Relaxed point defects in Sn5O6 (P21/c)

Each is one defect in a periodic cell, named by the atoms that it adds and removes. Nearby atoms may have rearranged, and its site needn't be the most stable one. Unless it was free, the lattice is the bulk crystal's, which may come from another functional.

One interstitial Sn atom (O48Sn41, charge +4), loosely relaxed in r2SCAN+rVV10:
89
Lattice="0.2077 9.6902 -5.7676 0.2077 -9.6902 -5.7676 -13.5361 0 -0.0328" pbc="T T T"
Sn -4.451 -0.74 -10.553
O -0.501 -1.432 -10.314
O -12.426 0.962 -9.872
Sn -7.737 -2.436 -9.625
Sn -10.568 0.035 -9.564
Sn -8.147 2.34 -9.551
O -5.724 3.261 -9.439
O -5.7 -1.691 -9.328
O -1.586 -3.307 -8.856
O -1.574 1.615 -8.876
Sn -13.21 -2.389 -8.677
Sn -13.191 2.441 -8.654
O -11.345 -1.506 -8.459
O -11.334 3.308 -8.445
O -7.11 1.47 -7.985
O -6.98 -3.459 -7.929
Sn -2.347 0.024 -7.794
Sn -2.348 4.812 -7.838
Sn -2.39 -4.846 -7.714
Sn -5.147 -2.519 -7.464
O -0.53 -0.947 -7.452
Sn -5.24 2.347 -7.503
O -0.567 -5.816 -7.415
O -0.505 3.898 -7.443
O -12.487 -3.36 -7.024
O -12.483 1.469 -6.99
O -12.489 6.316 -6.997
Sn -7.837 -4.974 -6.826
Sn -7.927 -0.038 -6.8
Sn -7.971 4.881 -6.813
Sn -10.677 -7.266 -6.669
Sn -10.617 -2.417 -6.676
Sn -10.649 7.282 -6.665
Sn -10.632 2.429 -6.638
O -6.018 3.999 -6.584
O -5.998 -0.924 -6.495
O -5.776 -5.954 -6.347
O -1.712 -8.805 -5.972
O -1.672 -3.95 -5.968
O -1.672 0.887 -6.014
O -1.674 5.719 -6.02
Sn 0.195 -9.676 -5.773
Sn -13.301 -4.798 -5.818
Sn -13.314 0.013 -5.791
Sn -13.296 4.844 -5.806
O -11.446 -5.688 -5.567
O -11.452 -0.879 -5.569
O -11.487 8.82 -5.551
O -11.44 3.985 -5.545
O -7.211 -8.437 -5.195
Sn -5.32 -7.67 -5.173
O -7.213 -3.984 -5.08
O -7.163 0.975 -5.131
O -7.153 5.847 -5.129
Sn -2.347 -7.197 -4.901
Sn -2.456 -2.363 -4.866
Sn -2.463 2.447 -4.903
Sn -5.266 4.965 -4.885
Sn -2.411 7.16 -4.871
Sn -5.313 0.004 -4.73
O -0.586 -6.259 -4.551
Sn -5.29 -4.558 -4.623
O -0.635 3.423 -4.558
O -0.625 -1.414 -4.539
O -12.604 -3.846 -4.125
O -12.586 0.996 -4.124
O -12.618 5.852 -4.128
Sn -8.108 -2.437 -3.962
Sn -8.017 2.407 -3.921
Sn -10.768 -4.792 -3.77
Sn -10.746 0.023 -3.79
Sn -10.764 4.894 -3.756
O -6.167 -1.533 -3.653
O -6.113 3.497 -3.709
O -1.761 -3.277 -3.095
O -1.756 1.548 -3.121
Sn -13.424 -2.402 -2.907
Sn 0.103 2.444 -2.889
O -11.573 -1.505 -2.663
O -11.587 3.343 -2.664
O -7.316 -3.374 -2.25
O -7.001 1.457 -2.303
Sn -5.128 2.482 -2.276
Sn -5.413 -2.505 -1.974
Sn -2.571 -0.002 -2.045
O -0.765 -0.975 -1.643
O -12.743 1.484 -1.222
Sn -7.941 0.028 -1.1
O -6.067 -0.998 -0.667

One interstitial Sn atom (O48Sn41, charge -2), loosely relaxed in r2SCAN+rVV10:
89
Lattice="0.2077 9.6902 -5.7676 0.2077 -9.6902 -5.7676 -13.5361 0 -0.0328" pbc="T T T"
Sn 0.316 0.013 -11.506
O -7.115 0.988 -10.796
O -0.472 -1.447 -10.27
Sn -5.215 0.19 -10.247
O -12.454 1.009 -9.901
Sn -7.742 -2.439 -9.768
Sn -10.598 0.041 -9.594
O -5.84 -1.595 -9.395
Sn -7.864 2.342 -9.357
O -5.922 3.402 -9.361
O -1.553 1.535 -8.873
O -1.556 -3.34 -8.828
Sn 0.291 2.468 -8.659
Sn 0.303 -2.442 -8.602
O -11.422 -1.494 -8.494
O -11.372 3.303 -8.443
O -6.192 1.029 -8.205
O -7.088 -3.41 -8.02
Sn -2.413 0.014 -7.765
Sn -4.837 2.557 -7.778
Sn -2.429 4.939 -7.761
Sn -2.337 -4.896 -7.705
Sn -5.153 -2.625 -7.69
Sn -7.849 -5.302 -7.642
O -0.465 -5.791 -7.451
O -0.581 3.924 -7.455
O -0.584 -1.01 -7.404
O -12.385 -3.379 -6.984
Sn -7.614 -0.013 -7.037
O -12.549 1.45 -7.027
Sn -7.793 4.808 -6.87
O -12.608 6.385 -6.944
Sn -10.723 -7.407 -6.74
Sn -10.497 -2.335 -6.725
Sn -10.664 2.359 -6.683
O -6.024 -5.796 -6.629
Sn -10.665 7.285 -6.611
O -5.907 3.852 -6.534
O -5.951 -1.248 -6.409
O -1.754 -8.786 -5.97
O -1.562 -3.966 -5.977
O -1.665 0.89 -5.994
O -1.719 5.754 -5.954
Sn -13.205 -4.858 -5.777
Sn 0.197 -0.009 -5.78
Sn 0.151 4.866 -5.763
O -11.478 -5.876 -5.65
O -11.475 -0.886 -5.561
O -11.5 3.991 -5.631
O -11.562 8.867 -5.593
Sn -9.129 -5.024 -5.194
O -6.948 0.809 -5.217
O -7.141 5.623 -5.038
Sn -5.408 -4.821 -4.854
O -7.22 -3.862 -4.884
Sn -2.465 -2.437 -4.943
Sn -5.095 -0.117 -4.862
Sn -2.525 2.421 -4.912
Sn -2.526 -7.223 -4.843
Sn -5.197 4.766 -4.782
Sn -2.536 7.283 -4.796
O -0.649 -6.268 -4.559
O -0.675 3.391 -4.58
O -0.66 -1.421 -4.548
O -12.647 0.969 -4.142
Sn -7.876 2.317 -4.108
O -12.652 5.787 -4.099
O -12.637 -3.858 -4.047
Sn -7.856 -2.22 -3.859
Sn -10.771 0.036 -3.792
Sn -10.791 4.841 -3.834
O -5.9 3.15 -3.712
O -5.92 -1.442 -3.51
Sn -10.855 -4.466 -3.081
O -1.812 -3.229 -3.099
O -1.826 1.565 -3.105
Sn 0.052 -2.352 -2.855
Sn 0.06 2.425 -2.91
O -11.574 3.232 -2.781
O -11.627 -1.473 -2.651
O -7.21 1.392 -2.287
O -7.253 -3.194 -2.054
Sn -2.674 0.027 -1.991
Sn -5.342 2.299 -1.864
Sn -5.346 -2.317 -1.681
O -0.84 -0.947 -1.647
O -12.813 1.412 -1.286
Sn -8.113 0.016 -1.016
O -6.219 -0.809 -0.604

One interstitial Sn atom (O48Sn41, charge -4), loosely relaxed in r2SCAN+rVV10:
89
Lattice="0.2077 9.6902 -5.7676 0.2077 -9.6902 -5.7676 -13.5361 0 -0.0328" pbc="T T T"
O -7.951 -0.155 -11.143
Sn -4.799 0.003 -10.609
O -0.488 -1.436 -10.321
O -12.374 0.988 -9.925
Sn -7.772 -2.078 -9.775
Sn -10.459 -0.054 -9.607
O -5.836 -1.313 -9.368
O -5.582 3.419 -9.425
O -1.554 -3.344 -8.872
O -1.526 1.539 -8.883
Sn 0.281 -2.421 -8.659
Sn -13.19 2.433 -8.702
Sn -8.535 2.572 -8.711
O -11.423 -1.536 -8.447
O -11.426 3.391 -8.377
O -6.958 -3.199 -7.987
Sn -2.392 -4.889 -7.753
Sn -2.437 0.047 -7.779
Sn -2.376 4.841 -7.779
Sn -5.082 -2.373 -7.712
O -6.876 1.724 -7.562
Sn -5.014 2.596 -7.617
O -0.504 -5.824 -7.434
O -0.606 -0.996 -7.431
O -0.543 3.849 -7.436
O -12.511 -3.414 -7.021
O -12.519 1.399 -7.048
O -12.508 6.3 -7.028
Sn -7.618 -4.848 -6.904
Sn -7.768 0.018 -6.804
Sn -7.816 4.939 -6.79
Sn -10.606 -7.276 -6.688
O -5.506 -5.31 -6.681
Sn -10.642 -2.455 -6.709
Sn -10.636 7.27 -6.722
O -5.864 -0.889 -6.479
Sn -10.631 2.259 -6.548
O -5.85 4.136 -6.446
O -1.616 -8.742 -6.031
O -1.653 -3.969 -5.986
O -1.677 0.915 -5.987
O -1.636 5.71 -6.004
Sn 0.202 -9.684 -5.768
Sn -13.311 -4.855 -5.79
Sn 0.172 -0.014 -5.784
Sn -13.302 4.832 -5.821
O -11.435 -5.728 -5.551
O -11.529 -0.947 -5.588
O -11.437 3.982 -5.593
O -11.512 8.781 -5.617
Sn -7.081 -7.737 -5.056
O -7.058 -3.947 -5.084
O -7.046 6.083 -5.13
Sn -2.504 -7.276 -4.876
Sn -2.51 -2.418 -4.91
O -7.162 0.805 -4.943
Sn -2.497 2.458 -4.858
Sn -2.537 7.214 -4.873
Sn -5.113 -4.661 -4.717
Sn -5.205 0.045 -4.725
O -0.637 -6.295 -4.562
O -0.662 -1.439 -4.56
O -0.611 3.391 -4.557
Sn -5.345 4.951 -4.571
O -12.632 -3.872 -4.129
O -12.624 0.957 -4.141
O -12.609 5.823 -4.139
Sn -7.919 -2.388 -4.049
Sn -10.731 0.022 -3.873
Sn -8.074 2.374 -3.929
Sn -10.711 4.877 -3.831
Sn -10.698 -4.814 -3.741
O -5.932 -1.571 -3.68
O -6.273 3.402 -3.509
O -1.774 -3.291 -3.116
O -1.746 1.534 -3.111
Sn 0.091 -2.409 -2.896
Sn -13.412 2.421 -2.919
O -11.603 -1.515 -2.721
O -11.557 3.321 -2.705
O -7.178 -3.349 -2.281
O -7.413 1.38 -2.24
Sn -2.617 0.025 -1.986
Sn -5.255 -2.51 -1.918
O -0.761 -0.966 -1.673
Sn -5.5 2.4 -1.712
Sn -8.015 -0.496 -1.543
O -12.684 1.454 -1.255
O -6.003 -0.91 -0.86

One interstitial Sn atom (O48Sn41, charge +3, atomic moments summing to 0.8 μB), loosely relaxed in r2SCAN+rVV10:
89
Lattice="0.2077 9.6902 -5.7676 0.2077 -9.6902 -5.7676 -13.5361 0 -0.0328" pbc="T T T"
Sn -4.469 -0.697 -10.494
O -0.445 -1.444 -10.321
O -12.39 0.958 -9.87
Sn -7.749 -2.423 -9.649
Sn -10.548 0.017 -9.56
Sn -8.249 2.312 -9.518
O -5.819 3.284 -9.472
O -5.716 -1.751 -9.326
O -1.546 -3.3 -8.857
O -1.543 1.585 -8.872
Sn -13.189 -2.399 -8.677
Sn -13.181 2.428 -8.657
O -11.319 -1.522 -8.457
O -11.331 3.32 -8.438
O -7.138 1.444 -7.997
O -7.06 -3.442 -7.929
Sn -2.33 0.007 -7.779
Sn -2.334 4.806 -7.822
Sn -2.363 -4.84 -7.734
Sn -5.276 2.363 -7.565
Sn -5.2 -2.556 -7.452
O -0.538 -5.813 -7.42
O -0.496 -0.948 -7.449
O -0.489 3.882 -7.441
O -12.472 -3.37 -7.018
O -12.457 1.462 -6.99
O -12.469 6.308 -7.002
Sn -7.887 -4.952 -6.811
Sn -7.932 -0.044 -6.776
Sn -7.995 4.883 -6.844
Sn -10.658 -7.265 -6.662
Sn -10.609 -2.428 -6.663
Sn -10.631 7.279 -6.671
Sn -10.613 2.429 -6.647
O -6.057 3.991 -6.609
O -6.011 -0.931 -6.488
O -5.843 -5.864 -6.394
O -1.68 -8.803 -5.968
O -1.656 -3.954 -5.969
O -1.644 0.892 -6.005
O -1.637 5.697 -6.015
Sn -13.323 -9.673 -5.8
Sn -13.294 -4.81 -5.809
Sn -13.299 0.012 -5.788
Sn -13.277 4.834 -5.806
O -11.431 -5.684 -5.566
O -11.44 -0.884 -5.563
O -11.456 8.823 -5.557
O -11.42 3.975 -5.544
Sn -5.485 -7.651 -5.252
O -7.375 -8.444 -5.2
O -7.232 -3.929 -5.09
O -7.16 0.977 -5.116
O -7.203 5.833 -5.144
Sn -2.354 -7.192 -4.889
Sn -2.448 -2.374 -4.867
Sn -2.445 2.446 -4.898
Sn -5.3 4.971 -4.913
Sn -2.38 7.166 -4.886
Sn -5.302 0.008 -4.737
Sn -5.321 -4.559 -4.63
O -0.609 3.413 -4.555
O -0.552 -6.278 -4.549
O -0.613 -1.421 -4.539
O -12.593 -3.842 -4.126
O -12.571 0.99 -4.12
O -12.588 5.841 -4.129
Sn -8.096 -2.398 -3.951
Sn -8.015 2.41 -3.9
Sn -10.758 -4.787 -3.768
Sn -10.729 0.023 -3.788
Sn -10.738 4.885 -3.757
O -6.143 3.507 -3.726
O -6.157 -1.51 -3.631
O -1.749 -3.285 -3.092
O -1.736 1.543 -3.118
Sn -13.415 -2.403 -2.904
Sn -13.415 2.44 -2.916
O -11.561 -1.506 -2.665
O -11.564 3.336 -2.664
O -7.319 -3.358 -2.251
O -6.999 1.472 -2.273
Sn -5.104 2.517 -2.298
Sn -2.559 0.007 -2.023
Sn -5.419 -2.479 -1.933
O -0.745 -0.973 -1.644
O -12.72 1.48 -1.222
Sn -7.964 0.01 -1.12
O -6.108 -0.987 -0.627

One interstitial Sn atom (O48Sn41, charge +1, atomic moments summing to 0.6 μB), loosely relaxed in r2SCAN+rVV10:
89
Lattice="0.2077 9.6902 -5.7676 0.2077 -9.6902 -5.7676 -13.5361 0 -0.0328" pbc="T T T"
O -6.881 0.655 -11.024
Sn -4.929 -0.029 -10.509
O -0.429 -1.438 -10.348
O -12.395 1.007 -9.931
Sn -7.701 -2.231 -9.759
Sn -10.54 0.062 -9.592
O -5.773 -1.481 -9.328
O -6.05 3.407 -9.221
O -1.595 -3.276 -8.902
O -1.57 1.539 -8.905
Sn -8.131 2.741 -8.932
Sn 0.278 -2.399 -8.672
Sn 0.286 2.438 -8.676
O -11.394 -1.495 -8.51
O -11.41 3.354 -8.463
O -7.213 -3.113 -7.913
Sn -2.394 -4.817 -7.799
Sn -2.409 0 -7.799
O -7.007 1.378 -7.835
Sn -2.385 4.818 -7.797
Sn -5.22 -2.467 -7.554
Sn -5.166 2.424 -7.577
O -0.552 -5.777 -7.483
O -0.558 -0.957 -7.451
O -0.536 3.88 -7.457
O -12.489 -3.366 -7.038
O -12.516 1.459 -7.041
O -12.484 6.304 -7.048
Sn -8.388 -4.388 -6.831
Sn -10.721 -7.296 -6.735
Sn -10.702 -2.302 -6.719
Sn -10.684 2.436 -6.689
Sn -7.91 4.924 -6.677
Sn -10.652 7.294 -6.718
Sn -7.859 -0.034 -6.598
O -5.96 -0.949 -6.379
O -6.049 3.876 -6.37
O -5.656 -6.185 -6.226
O -1.673 -8.819 -6.022
O -1.678 -3.936 -6.03
O -1.702 0.917 -6.027
O -1.667 5.757 -6.034
Sn -7.535 -7.106 -5.942
Sn 0.189 -4.829 -5.804
Sn 0.149 0.037 -5.778
Sn 0.187 4.871 -5.799
O -11.484 -5.728 -5.61
O -11.532 -0.846 -5.572
O -11.491 3.98 -5.584
O -11.446 8.865 -5.615
O -7.157 -3.937 -5.148
O -7.067 5.854 -4.985
Sn -2.483 -7.261 -4.919
Sn -2.508 -2.42 -4.884
O -7.041 0.945 -4.91
Sn -2.517 2.446 -4.903
Sn -2.489 7.302 -4.937
Sn -5.188 4.911 -4.76
Sn -5.159 -0.024 -4.679
O -0.64 -6.278 -4.587
Sn -5.295 -4.871 -4.647
O -0.682 -1.419 -4.562
O -0.674 3.425 -4.593
O -12.607 -3.839 -4.18
O -12.622 1.012 -4.158
O -12.634 5.838 -4.147
Sn -7.94 -2.455 -3.896
Sn -10.793 -4.815 -3.826
Sn -10.774 0.054 -3.816
Sn -7.826 2.506 -3.816
Sn -10.782 4.901 -3.823
O -6.076 -1.472 -3.509
O -5.968 3.472 -3.486
O -1.757 -3.332 -3.141
O -1.766 1.535 -3.148
Sn 0.091 -2.41 -2.912
Sn 0.069 2.459 -2.931
O -11.58 -1.516 -2.732
O -11.6 3.337 -2.729
O -7.184 -3.401 -2.168
Sn -5.198 -2.61 -1.962
Sn -2.566 -0.032 -2.045
O -7.06 1.534 -2.025
Sn -4.935 2.462 -1.992
O -0.721 -0.977 -1.685
Sn -7.736 -0.393 -1.287
O -12.764 1.475 -1.286
O -5.873 -1.122 -0.718
Sn -0.012 0.014 -0.018

One interstitial Sn atom (O48Sn41, charge -1, atomic moments summing to 0.6 μB), loosely relaxed in r2SCAN+rVV10:
89
Lattice="0.2077 9.6902 -5.7676 0.2077 -9.6902 -5.7676 -13.5361 0 -0.0328" pbc="T T T"
Sn 0.331 -0.002 -11.511
O -6.987 0.966 -10.838
Sn -5.08 0.111 -10.447
O -0.465 -1.479 -10.3
O -12.456 0.971 -9.884
Sn -7.724 -2.376 -9.75
Sn -10.591 0.03 -9.575
Sn -7.845 2.351 -9.54
O -5.834 -1.488 -9.387
O -5.944 3.38 -9.407
O -1.578 1.544 -8.865
O -1.568 -3.351 -8.842
Sn 0.283 2.434 -8.654
Sn 0.286 -2.457 -8.62
O -11.429 -1.522 -8.503
O -11.37 3.249 -8.466
O -7.072 -3.302 -7.977
O -6.762 1.38 -7.946
Sn -2.414 -0.006 -7.777
Sn -2.42 4.871 -7.773
Sn -7.793 -5.234 -7.669
Sn -2.342 -4.907 -7.713
Sn -5.108 -2.549 -7.708
Sn -4.994 2.499 -7.747
O -0.468 -5.799 -7.455
O -0.554 3.907 -7.462
O -0.58 -1.008 -7.423
O -12.437 -3.375 -6.978
O -12.559 1.439 -7.007
Sn -7.696 -0.123 -6.873
O -12.593 6.362 -6.947
Sn -7.778 4.839 -6.795
Sn -10.713 -7.406 -6.732
Sn -10.577 -2.35 -6.729
Sn -10.673 2.333 -6.691
O -5.997 -5.742 -6.639
Sn -10.662 7.284 -6.614
O -5.841 -1.089 -6.477
O -5.854 3.958 -6.542
O -1.74 -8.803 -5.965
O -1.587 -3.993 -5.969
O -1.69 0.864 -5.992
O -1.722 5.718 -5.967
Sn -13.222 -4.871 -5.775
Sn 0.175 -0.025 -5.774
Sn 0.156 4.846 -5.764
O -11.451 -5.83 -5.688
O -11.482 -0.881 -5.568
O -11.49 3.965 -5.644
O -11.533 8.87 -5.592
Sn -9.208 -4.839 -5.295
O -7.032 0.694 -5.055
O -7.098 5.676 -4.984
Sn -2.511 -7.219 -4.859
O -7.223 -3.822 -4.895
Sn -2.48 -2.457 -4.929
Sn -2.52 2.416 -4.911
Sn -5.407 -4.792 -4.841
Sn -5.088 -0.078 -4.794
Sn -5.154 4.795 -4.753
Sn -2.531 7.255 -4.824
O -0.63 -6.299 -4.567
O -0.661 -1.458 -4.554
O -0.661 3.367 -4.585
O -12.664 0.94 -4.128
Sn -7.875 2.335 -4.085
O -12.647 5.765 -4.101
O -12.632 -3.882 -4.043
Sn -7.844 -2.215 -3.797
Sn -10.787 0.026 -3.785
Sn -10.786 4.815 -3.842
O -5.879 3.147 -3.736
O -5.872 -1.514 -3.537
Sn -10.876 -4.516 -3.054
O -1.818 -3.266 -3.093
O -1.825 1.561 -3.101
Sn 0.046 -2.379 -2.856
Sn 0.064 2.413 -2.904
O -11.558 3.202 -2.786
O -11.62 -1.505 -2.659
O -7.205 1.443 -2.251
O -7.226 -3.198 -2.021
Sn -2.656 0.017 -1.992
Sn -5.319 2.342 -1.866
Sn -5.278 -2.398 -1.732
O -0.821 -0.956 -1.657
O -12.799 1.414 -1.27
Sn -8.059 -0.004 -1.05
O -6.121 -0.832 -0.685

One interstitial Sn atom (O48Sn41, charge -3, atomic moments summing to 0.6 μB), loosely relaxed in r2SCAN+rVV10:
89
Lattice="0.2077 9.6902 -5.7676 0.2077 -9.6902 -5.7676 -13.5361 0 -0.0328" pbc="T T T"
O -7.974 -0.12 -11.138
Sn -4.778 -0.032 -10.609
O -0.476 -1.425 -10.329
O -12.367 1.002 -9.921
Sn -7.761 -2.092 -9.732
Sn -10.458 -0.021 -9.601
O -5.82 -1.337 -9.366
O -5.62 3.417 -9.402
O -1.546 -3.332 -8.881
O -1.546 1.546 -8.891
Sn -8.496 2.599 -8.824
Sn 0.289 -2.411 -8.668
Sn 0.313 2.434 -8.672
O -11.408 -1.52 -8.47
O -11.459 3.408 -8.391
O -6.945 -3.199 -7.964
Sn -2.395 -4.878 -7.771
Sn -2.429 0.036 -7.78
Sn -2.39 4.839 -7.776
Sn -5.057 -2.387 -7.703
O -7.003 1.699 -7.583
Sn -5.093 2.551 -7.606
O -0.508 -5.822 -7.443
O -0.588 -0.983 -7.44
O -0.551 3.858 -7.437
O -12.5 -3.402 -7.032
O -12.524 1.423 -7.045
O -12.498 6.302 -7.034
Sn -7.599 -4.863 -6.899
Sn -7.748 -0.04 -6.753
Sn -7.841 4.949 -6.757
Sn -10.608 -7.255 -6.687
O -5.484 -5.313 -6.674
Sn -10.628 -2.442 -6.741
Sn -10.634 7.278 -6.7
Sn -10.654 2.344 -6.634
O -5.834 -0.889 -6.472
O -5.906 4.091 -6.423
O -1.608 -8.731 -6.032
O -1.656 -3.959 -5.999
O -1.675 0.915 -5.994
O -1.64 5.72 -6.007
Sn -13.326 -9.671 -5.799
Sn -13.324 -4.843 -5.809
Sn 0.178 -0.005 -5.786
Sn -13.314 4.841 -5.819
O -11.449 -5.71 -5.552
O -11.509 -0.931 -5.607
O -11.453 3.976 -5.59
O -11.489 8.806 -5.6
Sn -7.027 -7.76 -5.11
O -7.044 -3.965 -5.072
O -7.079 6.056 -5.104
Sn -2.507 -7.262 -4.892
Sn -2.508 -2.416 -4.909
O -7.134 0.78 -4.926
Sn -2.494 2.456 -4.858
Sn -2.528 7.226 -4.878
Sn -5.1 -4.681 -4.701
Sn -5.171 0.025 -4.697
O -0.644 -6.284 -4.568
O -0.655 -1.433 -4.557
O -0.611 3.393 -4.558
Sn -5.358 4.929 -4.567
O -12.592 0.97 -4.155
O -12.598 5.836 -4.15
O -12.644 -3.852 -4.14
Sn -7.894 -2.409 -4.03
Sn -10.732 -0.011 -3.87
Sn -8.069 2.342 -3.91
Sn -10.711 4.878 -3.827
Sn -10.769 -4.781 -3.747
O -5.923 -1.596 -3.67
O -6.287 3.397 -3.493
O -1.779 -3.29 -3.113
O -1.733 1.524 -3.12
Sn 0.08 -2.4 -2.887
Sn -13.409 2.422 -2.923
O -11.591 -1.527 -2.717
O -11.558 3.332 -2.702
O -7.179 -3.363 -2.256
O -7.4 1.356 -2.225
Sn -2.613 0.03 -1.982
Sn -5.25 -2.529 -1.901
O -0.748 -0.956 -1.669
Sn -5.468 2.403 -1.725
Sn -8.021 -0.508 -1.528
O -12.673 1.455 -1.26
O -6.015 -0.938 -0.844

One interstitial O atom (O49Sn40, charge +2), loosely relaxed in r2SCAN+rVV10:
89
Lattice="0.2077 9.6902 -5.7676 0.2077 -9.6902 -5.7676 -13.5361 0 -0.0328" pbc="T T T"
Sn -13.108 -0.029 -11.543
O -6.906 0.841 -10.73
Sn -5.004 -0.06 -10.555
O -0.42 -1.459 -10.307
O -12.306 1.021 -9.948
Sn -7.709 -2.391 -9.724
Sn -7.868 2.312 -9.649
Sn -10.506 -0.018 -9.533
O -5.794 -1.562 -9.395
O -6.016 3.336 -9.393
O -1.543 -3.344 -8.881
O -1.516 1.498 -8.884
Sn -13.223 -2.448 -8.673
Sn -13.212 2.416 -8.685
O -11.363 -1.554 -8.448
O -11.355 3.316 -8.446
O -7.078 -3.302 -7.944
O -7.074 1.467 -7.897
Sn -2.359 -4.897 -7.786
Sn -2.367 -0.033 -7.775
Sn -2.373 4.826 -7.772
Sn -5.188 2.41 -7.693
Sn -5.132 -2.469 -7.613
O -0.517 3.877 -7.452
O -0.468 -5.83 -7.43
O -0.53 -1.001 -7.433
O -12.495 -3.406 -6.99
O -12.484 1.426 -7.031
O -12.436 6.294 -7.016
Sn -7.918 -4.832 -6.846
Sn -7.844 -0.074 -6.753
Sn -7.842 4.81 -6.791
Sn -10.841 -7.13 -6.703
Sn -10.643 -2.433 -6.664
Sn -10.638 2.385 -6.684
Sn -10.609 7.315 -6.741
O -6.028 -5.731 -6.493
O -5.918 -0.923 -6.498
O -5.971 3.881 -6.476
O -1.605 -8.775 -5.998
O -9.328 -8.086 -5.982
O -1.694 -3.973 -5.995
O -1.66 0.873 -6.001
O -1.641 5.746 -6.016
Sn 0.2 -0.014 -5.776
Sn -13.322 4.845 -5.811
Sn 0.165 -4.804 -5.732
O -11.459 -0.876 -5.565
O -11.469 3.93 -5.573
O -11.434 8.783 -5.551
O -11.46 -5.69 -5.528
O -7.252 -3.91 -5.079
O -7.131 0.865 -5.018
O -7.13 5.736 -5.05
Sn -2.476 -7.284 -4.86
Sn -2.498 -2.414 -4.879
Sn -2.507 2.411 -4.907
Sn -2.479 7.251 -4.873
Sn -5.371 -4.818 -4.715
Sn -5.219 -0.022 -4.725
Sn -5.22 4.819 -4.734
O -0.627 -6.296 -4.555
O -0.636 -1.462 -4.556
O -0.657 3.407 -4.571
O -12.59 -3.871 -4.102
O -12.598 0.99 -4.148
O -12.584 5.8 -4.126
Sn -7.944 2.425 -3.95
Sn -7.986 -2.406 -3.87
Sn -10.707 4.896 -3.877
Sn -10.754 0.029 -3.804
Sn -10.747 -4.799 -3.71
O -6.052 -1.564 -3.628
O -6.053 3.314 -3.588
O -1.768 -3.315 -3.107
O -1.776 1.538 -3.114
Sn 0.087 -2.416 -2.872
Sn 0.075 2.421 -2.932
O -11.588 -1.507 -2.704
O -11.51 3.298 -2.737
O -7.203 -3.424 -2.199
O -7.286 1.494 -2.17
Sn -2.583 0.002 -1.978
Sn -5.361 -2.43 -1.851
Sn -5.376 2.42 -1.816
O -0.722 -0.964 -1.658
O -12.646 1.408 -1.291
Sn -8.144 0.112 -0.956
O -6.271 -0.939 -0.739

One interstitial O atom (O49Sn40, charge +4), loosely relaxed in r2SCAN+rVV10:
89
Lattice="0.2077 9.6902 -5.7676 0.2077 -9.6902 -5.7676 -13.5361 0 -0.0328" pbc="T T T"
O -7.079 0.798 -10.939
Sn -5.028 0.04 -10.598
O -13.001 1.375 -10.393
O -0.343 -1.406 -10.332
Sn -7.654 -2.478 -9.784
Sn -7.922 2.075 -9.697
O -9.742 1.257 -9.589
Sn -9.954 -0.718 -9.54
O -5.915 -1.496 -9.443
O -6.393 3.37 -9.443
O -1.531 -3.299 -8.889
O -1.663 1.698 -8.949
Sn 0.297 -2.369 -8.623
Sn 0.202 2.504 -8.481
O -11.494 3.392 -8.372
O -11.325 -1.471 -8.333
O -7.174 -3.275 -8.002
O -7.199 1.437 -7.936
Sn -2.451 -4.774 -7.772
Sn -2.41 0.102 -7.829
Sn -5.283 2.421 -7.756
Sn -2.415 4.859 -7.754
Sn -5.222 -2.401 -7.63
O -0.565 -0.922 -7.467
O -0.639 3.831 -7.205
O -12.482 1.378 -7.074
O -0.726 -6.209 -6.961
O -12.537 -3.394 -7.017
Sn -7.908 4.785 -6.965
O -12.526 6.329 -6.984
Sn -8.006 -4.805 -6.859
Sn -10.598 7.106 -6.852
Sn -7.989 -0.068 -6.759
Sn -10.691 2.417 -6.657
Sn -10.673 -7.237 -6.64
O -6.115 -5.736 -6.575
O -6.034 3.9 -6.556
Sn -10.71 -2.467 -6.494
O -6.08 -0.906 -6.521
O -2.389 -8.888 -6.115
O -1.656 0.988 -6.05
O -1.677 -3.852 -6.049
O -1.68 5.829 -5.989
Sn -13.05 9.466 -5.877
Sn 0.156 0.016 -5.771
Sn 0.149 -4.703 -5.679
Sn 0.149 4.921 -5.657
O -11.637 -5.787 -5.53
O -11.53 -0.881 -5.494
O -11.548 3.949 -5.51
O -11.218 8.676 -5.485
Sn -1.456 -7.474 -5.223
O -7.183 -3.799 -5.194
O -7.223 5.771 -5.195
O -7.297 0.898 -5.078
Sn -2.487 2.499 -4.887
Sn -2.475 7.356 -4.884
Sn -5.476 -4.916 -4.778
Sn -2.539 -2.381 -4.846
Sn -5.345 0.064 -4.781
Sn -5.265 4.805 -4.826
O -0.694 -1.403 -4.531
O -0.733 3.578 -4.318
O -0.806 -5.868 -4.236
O -12.635 1.066 -4.188
O -12.452 -3.728 -4.142
O -12.548 5.93 -4.102
Sn -8.089 2.464 -3.97
Sn -8.01 -2.386 -3.937
Sn -10.765 -4.972 -3.835
Sn -10.776 4.838 -3.776
Sn -10.82 0.093 -3.749
O -6.175 3.362 -3.682
O -6.153 -1.439 -3.62
O -1.747 -3.312 -3.118
O -1.786 1.524 -3.132
Sn 0.07 -2.393 -2.872
Sn 0.061 2.394 -2.839
O -11.652 -1.434 -2.593
O -11.693 3.405 -2.581
O -7.23 -3.394 -2.282
Sn -2.659 -0.086 -2.199
O -7.346 1.524 -2.236
Sn -5.335 -2.438 -1.95
Sn -5.453 2.442 -1.935
O -0.793 -0.95 -1.626
O -12.56 1.25 -1.373
Sn -8.052 -0.111 -1.246
O -6.155 -0.934 -0.777
